Relaxed structures from a DFT study of one Cr atom on free-standing monolayer 1H-MoS2 with Nb in place of one Mo

They can include metastable forms and reference structures, such as a clean host or a free molecule. Learned potentials proposed many of the starting structures, and made any amorphous part.

A slab (CrMo26NbS54, net moment 3 μB), relaxed in r2SCAN+rVV10:
82
Lattice="14.2758 8.2421 0 -14.2758 8.2421 0 0 0 17" pbc="T T F"
Cr -0.006 14.696 6.207
S -0.005 1.909 7.625
S -12.599 7.347 7.6
S 12.59 7.347 7.601
S -3.208 12.816 7.646
S -0.004 12.781 7.623
S 3.199 12.815 7.647
S -3.197 1.869 7.665
S 3.188 1.869 7.665
S -7.922 4.591 7.671
S -4.764 4.6 7.676
S -1.597 4.611 7.669
S 1.588 4.612 7.669
S 4.755 4.6 7.676
S 7.913 4.592 7.67
S -9.478 7.343 7.662
S -6.336 7.339 7.675
S -3.179 7.339 7.674
S -0.005 7.338 7.673
S 3.17 7.339 7.675
S 6.326 7.34 7.675
S 9.469 7.343 7.662
S -7.927 10.091 7.674
S -4.77 10.08 7.67
S -1.601 10.064 7.662
S 1.593 10.064 7.663
S 4.761 10.081 7.671
S 7.918 10.091 7.674
Nb -0.005 0.024 9.179
Mo -4.771 2.769 9.229
Mo -1.602 2.779 9.215
Mo 1.593 2.779 9.215
Mo 4.762 2.768 9.229
Mo -9.511 5.509 9.217
Mo -6.345 5.512 9.234
Mo -3.178 5.515 9.233
Mo -0.005 5.513 9.229
Mo 3.169 5.515 9.234
Mo 6.336 5.512 9.234
Mo 9.502 5.509 9.217
Mo -11.062 8.27 9.209
Mo -7.917 8.257 9.23
Mo -4.758 8.256 9.234
Mo -1.592 8.251 9.229
Mo 1.583 8.251 9.229
Mo 4.749 8.256 9.234
Mo 7.908 8.257 9.23
Mo 11.052 8.27 9.209
Mo -6.347 11.005 9.23
Mo -3.182 10.998 9.216
Mo -0.004 10.976 9.209
Mo 3.173 10.997 9.217
Mo 6.338 11.005 9.231
Mo -1.613 13.732 9.182
Mo 1.603 13.732 9.182
S -12.66 7.322 10.749
S 12.651 7.322 10.749
S -0.004 12.838 10.728
S -3.181 1.847 10.773
S 3.171 1.847 10.773
S -0.005 1.867 10.777
S -7.937 4.596 10.786
S -4.763 4.595 10.791
S -1.593 4.595 10.785
S 1.583 4.595 10.785
S 4.754 4.594 10.791
S 7.929 4.596 10.785
S -9.507 7.342 10.779
S -6.341 7.342 10.793
S -3.174 7.342 10.793
S -0.005 7.34 10.788
S 3.165 7.342 10.793
S 6.332 7.341 10.793
S 9.498 7.342 10.779
S -7.93 10.09 10.788
S -4.758 10.092 10.785
S -1.589 10.088 10.777
S 1.58 10.088 10.777
S 4.749 10.092 10.786
S 7.921 10.09 10.789
S -3.173 12.836 10.761
S 3.163 12.837 10.761

A slab (CrMo26NbS54, net moment 3 μB), relaxed in r2SCAN+rVV10:
82
Lattice="14.2758 8.2421 0 -14.2758 8.2421 0 0 0 17" pbc="T T F"
S -3.17 1.832 6.231
S 3.179 1.837 6.22
S 0.006 1.875 6.203
S -7.921 4.583 6.212
S -4.75 4.583 6.213
S -1.584 4.593 6.215
S 1.592 4.598 6.211
S 4.759 4.588 6.212
S 7.931 4.589 6.224
S -12.646 7.313 6.211
S -9.499 7.333 6.216
S -6.334 7.331 6.211
S -3.164 7.337 6.217
S 0.001 7.34 6.217
S 3.173 7.341 6.212
S 6.343 7.335 6.217
S 9.508 7.332 6.233
S -7.923 10.082 6.216
S -4.753 10.08 6.223
S -1.583 10.083 6.232
S 1.585 10.087 6.226
S 4.762 10.083 6.216
S 7.934 10.077 6.219
S 3.184 12.826 6.224
S -1.618 15.548 6.247
S -3.172 12.826 6.263
S -0.003 12.836 6.27
Nb 0.023 0.018 7.792
Mo -4.759 2.757 7.776
Mo -1.59 2.772 7.779
Mo 1.601 2.776 7.773
Mo 4.764 2.757 7.771
Mo -9.498 5.5 7.774
Mo -6.335 5.5 7.769
Mo -3.168 5.507 7.772
Mo 0.004 5.509 7.771
Mo 3.175 5.512 7.768
Mo 6.337 5.503 7.774
Mo 9.496 5.507 7.797
Mo -11.073 8.25 7.781
Mo -7.915 8.246 7.771
Mo -4.754 8.244 7.774
Mo -1.583 8.247 7.782
Mo 1.591 8.25 7.774
Mo 7.92 8.249 7.784
Mo 4.758 8.252 7.772
Mo 11.073 8.255 7.8
Mo -6.344 10.995 7.778
Mo -3.176 10.975 7.796
Mo 0.004 10.981 7.797
Mo 3.183 10.995 7.779
Mo 6.35 10.997 7.772
Mo -1.596 13.731 7.821
Mo 1.62 13.739 7.797
S 3.182 1.847 9.327
S -3.178 1.861 9.337
S -7.915 4.584 9.329
S -4.753 4.59 9.328
S -1.584 4.6 9.331
S 1.595 4.602 9.328
S 4.753 4.587 9.327
S 7.904 4.581 9.339
S -9.489 7.332 9.333
S -6.337 7.326 9.329
S -3.171 7.329 9.333
S 0.007 7.331 9.332
S 3.176 7.335 9.329
S 6.332 7.333 9.334
S -7.929 10.078 9.329
S -4.772 10.06 9.339
S -1.584 10.064 9.348
S 1.604 10.066 9.339
S 4.767 10.079 9.332
S 7.929 10.086 9.333
S 3.211 12.82 9.34
S 0.014 1.899 9.356
S -12.632 7.324 9.366
S 9.489 7.34 9.351
S 12.665 7.387 9.399
S -3.237 12.786 9.379
S 0.063 12.797 9.376
Cr -1.588 13.73 10.797
